Relaxed structures from a DFT study of an adlayer of PtCp on Si-terminated PtSi(011) (axes b < a < c)

They can include metastable forms and reference structures, such as a clean host or a free molecule. Learned potentials proposed many of the starting structures, and made any amorphous part.

A slab (C40H40Pt56Si48), relaxed in rev-vdW-DF2 with the first 48 atoms held:
184
Lattice="13.2958 0 0 -5.9615 11.8844 0 0 0 27.5" pbc="T T F"
Si 6.135 1.099 6
Si 12.101 1.52 6
Si 1.321 4.07 6
Si 7.286 4.491 6
Si -3.494 7.041 6
Si 2.472 7.462 6
Si 4.988 10.012 6
Si -2.342 10.433 6
Pt 3.877 0.831 6.859
Pt 8.06 2.352 6.859
Pt -0.938 3.802 6.859
Pt 3.245 5.323 6.859
Pt 7.544 6.773 6.859
Pt -1.569 8.294 6.859
Pt 2.729 9.744 6.859
Pt 6.912 11.265 6.859
Pt 10.164 0.376 7.21
Pt 1.167 1.826 7.21
Pt 5.35 3.347 7.21
Pt 9.648 4.797 7.21
Pt 0.535 6.318 7.21
Pt 4.834 7.768 7.21
Pt -4.279 9.289 7.21
Pt 0.019 10.739 7.21
Si 7.906 0.108 8.069
Si 10.422 2.658 8.069
Si 3.091 3.079 8.069
Si 5.607 5.629 8.069
Si -1.723 6.051 8.069
Si 0.793 8.601 8.069
Si 6.758 9.022 8.069
Si -4.021 11.572 8.069
Si 4.608 0.151 9.099
Si 7.124 2.701 9.099
Si -0.206 3.122 9.099
Si 2.31 5.672 9.099
Si 8.275 6.093 9.099
Si -2.505 8.643 9.099
Si 3.461 9.065 9.099
Si 5.977 11.615 9.099
Pt 0.567 0.984 9.958
Pt 4.866 2.433 9.958
Pt 9.049 3.955 9.958
Pt 0.051 5.405 9.958
Pt 4.234 6.926 9.958
Pt 8.533 8.376 9.958
Pt -0.58 9.897 9.958
Pt 3.719 11.347 9.958
Pt 2.135 3.428 10.236
Pt 6.351 4.933 10.22
Pt -2.668 6.404 10.238
Pt 1.523 7.91 10.235
Pt 5.791 9.368 10.203
Pt 6.94 0.455 10.281
Pt 11.167 1.952 10.281
Pt -3.31 10.871 10.255
Si 2.863 1.281 11.125
Si -1.928 4.255 11.124
Si 4.082 4.642 11.101
Si 6.557 7.247 11.07
Si -0.725 7.603 11.126
Si 1.829 10.227 11.079
Si 8.953 1.585 11.15
Si 7.71 10.562 11.174
Si 8.106 4.179 12.25
Si -1.544 10.116 12.243
Si -0.418 1.154 12.337
Si 5.497 1.703 12.298
Si 0.695 4.668 12.328
Si 3.258 7.141 12.251
Si 9.193 7.662 12.351
Pt 5.824 4.018 12.817
Pt 1.465 2.476 12.934
Pt 9.994 5.459 12.94
Pt 0.989 6.951 12.862
Pt -3.768 9.939 12.926
Pt 10.61 1.066 13.003
Pt 5.151 8.425 12.985
Pt 0.351 11.384 12.96
Pt 7.845 1.931 13.23
Pt 7.264 6.461 13.18
Pt 2.414 9.355 13.158
Pt 3.594 0.543 13.261
Pt -1.218 3.52 13.279
Pt 3.075 4.844 13.26
Pt -1.72 7.837 13.28
Pt 6.798 10.773 13.388
Si 4.359 10.641 13.482
Si 9.806 3.124 14.148
Si 5.019 6.076 14.058
Si 0.203 9.069 14.145
Si -4.542 11.877 14.262
Si 3.282 2.6 14.515
Si -1.469 5.575 14.551
Si 2.056 11.8 14.634
Si 6.811 8.349 14.706
Pt 4.898 3.951 15.351
Pt 0.138 6.979 15.433
Pt -4.773 9.646 15.455
Pt 4.151 11.796 15.508
H 3.097 7.657 15.59
H 7.039 2.104 15.706
Pt 0.207 10.903 15.685
H 2.339 5.063 15.828
H 8.015 4.578 15.937
H -1.81 9.873 15.89
Pt 2.158 1.299 16.035
Pt 10.727 4.16 16.031
Pt 5.768 6.838 16.137
H -2.993 7.447 16.053
C 2.312 7.276 16.239
C 6.618 2.897 16.32
H 13.03 0.217 16.363
C 1.901 5.908 16.351
C 7.161 4.194 16.486
C -2.676 9.63 16.507
C -3.315 8.353 16.557
C 12.05 0.111 16.809
H 5.808 9.785 16.869
C 1.527 8.05 17.138
C 5.434 10.774 17.107
H 11.474 2.25 17.209
C 5.452 2.799 17.162
C 11.226 1.19 17.272
H 4.847 1.915 17.314
H 0.232 2.739 17.254
C 0.826 5.854 17.293
H 1.587 9.126 17.279
H 9.014 5.711 17.438
C 8.847 8.493 17.428
C -3.355 10.515 17.395
H 4.875 0.002 17.536
H 2.757 3.604 17.524
C 6.39 4.902 17.471
H 4.236 8.498 17.468
H 0.311 4.953 17.604
H -3.063 11.534 17.647
H 8.154 7.706 17.707
C 4.152 11.094 17.66
C 10.041 0.647 17.79
C 1.021 2.189 17.769
C 5.312 4.032 17.848
C 9.743 4.992 17.804
H -1.727 6.28 17.82
C 0.6 7.184 17.783
C -0.184 11.303 17.782
C -4.46 9.828 17.944
C 2.369 2.691 17.963
C 4.822 7.737 17.984
H 3.404 10.4 18.033
H 7.232 1.126 18.061
C -2.188 5.346 18.12
H 6.753 5.702 18.124
H 9.215 1.204 18.208
C 6.874 0.165 18.417
H 3.197 6.233 18.485
H -1.177 9.402 18.522
H 8.456 3.341 18.632
C 9.421 3.844 18.616
H 4.572 4.258 18.604
H -0.109 7.475 18.55
H 6.62 8.957 18.6
H 8.124 10.252 18.646
C -0.393 10.142 18.66
C 0.801 1.215 18.802
C 4.12 6.728 18.775
C 5.96 8.131 18.815
H -0.117 0.655 18.957
C 2.928 2.004 19.071
C -1.719 4.435 19.096
C 10.539 3.527 19.396
H 3.931 2.134 19.472
H -0.724 4.421 19.541
C 1.351 11.356 19.514
C 1.96 1.112 19.578
C 0.536 10.171 19.666
C 4.826 6.495 19.933
C 5.979 7.358 19.955
H 10.616 2.69 20.088
H 2.17 11.642 20.174
H 2.107 0.432 20.416
H 0.648 9.433 20.46
H 4.564 5.776 20.709
H 6.718 7.409 20.753
